Relaxed point defects in K2Zn2O3 (P21/c)

Each is one defect in a periodic cell, named by the atoms that it adds and removes. Nearby atoms may have rearranged, and its site needn't be the most stable one. Unless it was free, the lattice is the bulk crystal's, which may come from another functional.

One interstitial Cu atom (CuK24O36Zn24, charge +1), loosely relaxed in r2SCAN:
85
Lattice="0.6583 0 11.5359 8.4194 -6.1552 -5.7859 8.4194 6.1552 -5.7859" pbc="T T T"
K 14.27 -0.755 -8.305
O 12.611 2.284 -7.458
O 11.288 -0.79 -7.039
K 9.56 -3.865 -6.254
Zn 12.485 0.759 -6.235
K 9.659 2.285 -6.209
O 8.413 -0.017 -5.759
O 14.254 0.058 -5.85
K 12.945 -2.102 -5.495
Zn 16.001 -0.637 -5.403
Zn 10.178 -0.661 -5.345
O 11.341 0.841 -4.582
O 10.029 -2.185 -4.089
O 10.087 3.931 -4.103
Zn 11.071 -3.767 -3.392
K 14.218 0.756 -3.361
K 8.341 -5.33 -3.319
Zn 5.35 -3.743 -3.317
K 8.4 0.833 -3.312
Zn 5.368 2.432 -3.332
Zn 11.212 2.372 -3.313
O 7.086 -3.044 -2.856
O 12.974 3.042 -2.912
O 7.122 3.114 -2.918
Zn 8.833 -2.35 -2.467
K 11.77 -0.875 -2.502
Zn 8.887 3.82 -2.512
K 5.829 -0.746 -2.386
O 10.032 -3.873 -1.723
O 4.161 2.271 -1.739
O 10.017 2.253 -1.71
O 14.496 -0.947 -1.277
O 2.853 -0.819 -1.218
O 8.663 -0.813 -1.217
O 8.752 5.327 -1.236
Zn 3.867 0.745 -0.594
Zn 15.671 0.647 -0.472
Zn 9.908 0.721 -0.469
K 7.186 2.385 -0.456
K 7.034 -3.807 -0.398
K 12.844 2.324 -0.419
O 11.634 -0.018 -0.078
O 17.412 -0.024 -0.023
O 5.705 0.199 0.209
K 10.368 -2.268 0.391
Zn 1.656 -0.713 0.428
Zn 7.574 -0.651 0.39
Zn 13.375 -0.707 0.374
K 10.371 3.928 0.394
K 4.504 -2.2 0.453
O 8.738 -5.246 1.118
O 2.727 0.881 1.12
O 14.503 0.885 1.133
O 8.751 0.879 1.171
Cu 4.99 1.52 1.383
O 13.273 -2.212 1.639
O 7.453 -2.132 1.729
O 7.5 3.991 1.676
Zn 8.608 -3.75 2.399
K 11.696 0.88 2.368
Zn 8.642 2.433 2.434
O 4.6 2.833 2.655
O 10.363 -3.087 2.839
K 6.643 0.289 2.755
O 10.366 3.107 2.868
K 3.399 -0.733 3.223
Zn 12.098 -2.353 3.253
K 9.332 -0.776 3.321
Zn 6.33 3.687 3.255
Zn 12.098 3.798 3.305
K 9.118 5.432 3.269
Zn 6.299 -2.52 3.399
O 7.474 -4.017 4.037
O 7.48 2.212 4.126
O 6.192 -1.047 4.761
Zn 1.496 0.709 5.285
K 4.527 2.288 5.254
Zn 7.329 0.679 5.493
O 3.253 0.019 5.695
K 7.856 -2.347 6.216
Zn 4.957 -0.717 6.237
K 7.769 3.875 6.162
O 6.096 0.871 6.996
O 4.854 -2.206 7.509
K 3.195 0.834 8.132

One interstitial Cu atom (CuK24O36Zn24, charge +3), loosely relaxed in r2SCAN:
85
Lattice="0.6583 0 11.5359 8.4194 -6.1552 -5.7859 8.4194 6.1552 -5.7859" pbc="T T T"
K 14.236 -0.738 -8.194
O 12.637 2.105 -7.501
O 11.466 -1.363 -6.687
K 9.612 2.346 -6.214
Zn 12.6 0.777 -6.064
Cu 11.369 -3.074 -5.834
O 8.404 -0.003 -5.768
O 14.335 0.115 -5.724
Zn 10.148 -0.565 -5.351
K 13.688 -2.23 -5.253
Zn 16.109 -0.615 -5.326
O 11.295 0.913 -4.623
O 10.306 -2.345 -4.444
O 10.04 4.041 -4.074
K 8.426 -5.436 -3.388
Zn 5.389 -3.845 -3.338
K 14.149 0.81 -3.257
K 8.318 0.851 -3.314
Zn 5.384 2.447 -3.341
Zn 11.154 2.443 -3.304
Zn 11.325 -3.725 -3.248
O 7.185 -3.16 -2.977
O 12.883 3.128 -2.874
O 7.066 3.142 -2.811
K 5.942 -0.863 -2.488
K 11.701 -0.803 -2.501
Zn 8.859 3.83 -2.456
Zn 8.837 -2.481 -2.38
O 10.072 -3.919 -1.781
O 9.96 2.207 -1.727
O 4.021 2.329 -1.452
O 8.771 -0.896 -1.267
O 2.956 -0.922 -1.183
O 14.534 -0.915 -1.21
O 8.778 5.345 -1.204
K 7.12 -3.862 -0.463
Zn 4.124 0.552 -0.486
Zn 15.644 0.606 -0.507
Zn 9.939 0.674 -0.456
K 7.31 2.171 -0.47
K 12.899 2.275 -0.411
O 5.858 -0.011 -0.034
O 11.652 -0.036 -0.012
Zn 1.65 -0.808 0.256
K 4.622 -2.347 0.423
K 10.39 -2.315 0.396
Zn 7.608 -0.739 0.399
Zn 13.388 -0.708 0.412
K 10.433 3.876 0.367
O 2.825 1.379 0.812
O 8.796 -5.24 1.155
O 8.77 0.783 1.178
O 14.557 0.803 1.158
O 7.373 -2.225 1.67
O 13.275 -2.242 1.705
O 7.577 3.936 1.684
Zn 8.507 -3.752 2.389
K 5.96 0.798 2.43
Zn 8.698 2.35 2.42
K 11.583 0.674 2.507
O 10.446 3.022 2.831
O 10.264 -3.069 2.888
O 4.647 3.055 2.865
Zn 12.006 -2.424 3.141
K 3.331 -0.675 3.233
K 9.171 5.336 3.208
Zn 6.213 -2.361 3.325
K 8.953 -0.803 3.307
Zn 12.177 3.701 3.258
Zn 6.404 3.744 3.353
O 7.337 -3.945 4.058
O 7.538 2.217 4.074
O 6.146 -0.791 4.567
K 9.639 -3.936 5.233
Zn 1.524 0.705 5.318
K 4.534 2.302 5.344
Zn 7.307 0.732 5.351
O 3.258 0.031 5.749
O 8.994 6.016 5.681
K 7.605 -2.182 6.221
Zn 4.975 -0.674 6.203
K 7.747 3.842 6.225
O 6.144 0.888 7.017
O 4.954 -2.216 7.469
K 3.193 0.787 8.233

One interstitial Cu atom (CuK24O36Zn24, charge -1), loosely relaxed in r2SCAN:
85
Lattice="0.6583 0 11.5359 8.4194 -6.1552 -5.7859 8.4194 6.1552 -5.7859" pbc="T T T"
K 14.244 -0.819 -8.237
O 12.631 2.273 -7.548
O 11.482 -0.762 -6.994
Zn 12.559 0.795 -6.256
K 9.736 2.302 -6.267
K 9.023 -3.813 -6.1
O 14.392 0.267 -5.865
Cu 11.602 -3.763 -5.831
Zn 10.238 -0.703 -5.429
Zn 16.073 -0.598 -5.391
K 13.285 -1.851 -5.132
O 11.404 0.874 -4.603
O 10.079 -2.179 -4.126
O 10.031 3.9 -4.096
K 8.434 0.815 -3.367
Zn 5.383 2.376 -3.355
K 8.414 -5.419 -3.306
Zn 5.407 -3.807 -3.34
Zn 11.224 -3.723 -3.338
K 14.208 0.838 -3.334
Zn 11.196 2.381 -3.323
O 7.183 -3.138 -2.998
O 7.125 3.082 -2.872
Zn 8.907 -2.379 -2.532
K 5.979 -0.834 -2.526
K 11.673 -0.78 -2.447
Zn 8.88 3.753 -2.447
O 10.054 -3.91 -1.712
O 4.315 2.119 -1.676
O 10.031 2.197 -1.701
O 2.854 -0.964 -1.229
O 8.75 -0.889 -1.225
O 14.506 -0.877 -1.207
O 8.822 5.308 -1.209
K 7.245 -3.733 -0.478
Zn 4.119 0.365 -0.525
Zn 15.644 0.62 -0.443
Zn 9.873 0.683 -0.44
K 6.951 2.227 -0.438
K 12.896 2.227 -0.432
O 5.838 -0.201 -0.019
O 11.608 -0.04 0.014
K 10.444 3.886 0.344
K 4.555 -2.429 0.432
Zn 1.685 -0.732 0.409
Zn 7.618 -0.749 0.422
K 10.403 -2.327 0.473
Zn 13.354 -0.757 0.45
O 8.662 0.866 1.147
O 8.801 -5.253 1.202
O 2.797 0.803 1.198
O 14.5 0.795 1.191
O 7.45 4.001 1.644
O 13.223 -2.278 1.719
O 7.477 -2.236 1.726
K 5.817 0.828 2.376
K 11.656 0.788 2.444
Zn 8.621 2.419 2.368
Zn 8.586 -3.766 2.495
O 10.389 3.06 2.775
O 4.512 -3.056 2.929
O 4.567 3.084 2.894
O 10.326 -3.074 3.004
K 9.119 -0.749 3.248
Zn 12.148 3.76 3.181
Zn 6.259 -2.349 3.317
K 3.265 -0.78 3.302
Zn 6.324 3.772 3.328
K 9.146 5.341 3.275
Zn 12.103 -2.421 3.448
O 7.494 2.26 4.023
O 7.354 -3.94 4.118
O 6.146 -0.762 4.497
Zn 1.524 0.726 5.332
Zn 7.365 0.737 5.269
K 4.521 2.289 5.335
O 9.12 0.014 5.702
O 8.984 6.058 5.746
O 3.253 0.037 5.787
K 7.592 -2.089 6.225
Zn 4.996 -0.638 6.165
K 7.801 3.818 6.193
O 6.219 0.856 6.915
O 4.945 -2.206 7.386
K 3.179 0.841 8.255

One interstitial Cu atom (CuK24O36Zn24, charge +2, atomic moments summing to 0.9 μB), loosely relaxed in r2SCAN:
85
Lattice="0.6583 0 11.5359 8.4194 -6.1552 -5.7859 8.4194 6.1552 -5.7859" pbc="T T T"
K 14.311 -0.761 -8.306
O 12.749 2.275 -7.496
O 11.384 -0.807 -7.021
Zn 12.561 0.739 -6.254
K 9.588 -3.88 -6.211
K 9.58 2.247 -6.206
O 14.273 -0.003 -5.836
O 8.345 -0.397 -5.559
K 13.062 -2.291 -5.417
Zn 16.013 -0.69 -5.379
Zn 10.347 -0.647 -5.406
O 11.324 0.901 -4.655
Cu 8.233 -1.727 -4.262
O 10.094 -2.166 -4.074
O 10.036 3.926 -4.123
K 8.437 -5.353 -3.367
K 14.175 0.725 -3.375
Zn 11.193 2.419 -3.367
Zn 5.357 -3.764 -3.345
Zn 11.273 -3.813 -3.337
Zn 5.382 2.419 -3.316
K 8.409 0.963 -3.243
O 7.321 -2.891 -3.111
O 12.957 3.054 -2.962
O 12.97 -3.045 -2.936
O 7.126 3.122 -2.876
K 11.749 -0.748 -2.469
Zn 8.887 3.827 -2.475
K 5.79 -0.719 -2.446
Zn 9.044 -2.421 -2.087
O 10.114 -3.939 -1.698
O 4.204 2.23 -1.707
O 10.072 2.26 -1.695
O 14.564 -0.93 -1.215
O 2.94 -0.832 -1.214
O 8.779 -0.793 -1.184
O 8.76 5.335 -1.229
Zn 15.744 0.574 -0.576
K 7.042 -3.874 -0.471
K 12.749 2.293 -0.51
Zn 4.07 0.73 -0.424
Zn 9.943 0.738 -0.414
K 7.128 2.309 -0.418
O 5.831 0.038 -0.001
O 11.68 0.003 -0.022
K 4.539 -2.232 0.395
Zn 1.742 -0.712 0.385
Zn 13.429 -0.675 0.415
Zn 7.58 -0.641 0.434
K 10.357 3.92 0.442
K 10.482 -2.238 0.508
O 8.732 -5.288 1.117
O 14.604 0.947 1.096
O 2.857 0.881 1.173
O 8.766 0.862 1.19
O 7.517 -2.212 1.613
O 13.297 -2.192 1.677
O 7.503 3.932 1.702
Zn 8.652 -3.791 2.38
K 5.82 0.831 2.444
K 11.663 0.809 2.428
Zn 8.657 2.37 2.453
O 10.362 -3.056 2.911
O 10.409 3.055 2.9
Zn 6.274 -2.397 3.109
K 9.177 5.383 3.241
Zn 12.133 -2.391 3.302
K 3.294 -0.796 3.287
K 9.083 -0.792 3.329
Zn 6.331 3.75 3.289
Zn 12.135 3.797 3.287
O 7.41 -4.093 3.872
O 7.538 2.116 4.111
O 6.125 -0.865 4.482
Zn 7.267 0.596 5.334
Zn 1.497 0.681 5.345
K 4.521 2.322 5.336
O 3.245 0.022 5.749
O 9.063 6.119 5.73
K 7.05 -2.73 5.869
Zn 4.963 -0.647 6.183
K 7.799 3.853 6.184
O 6.162 0.866 6.947
O 4.903 -2.206 7.442
K 3.226 0.833 8.218
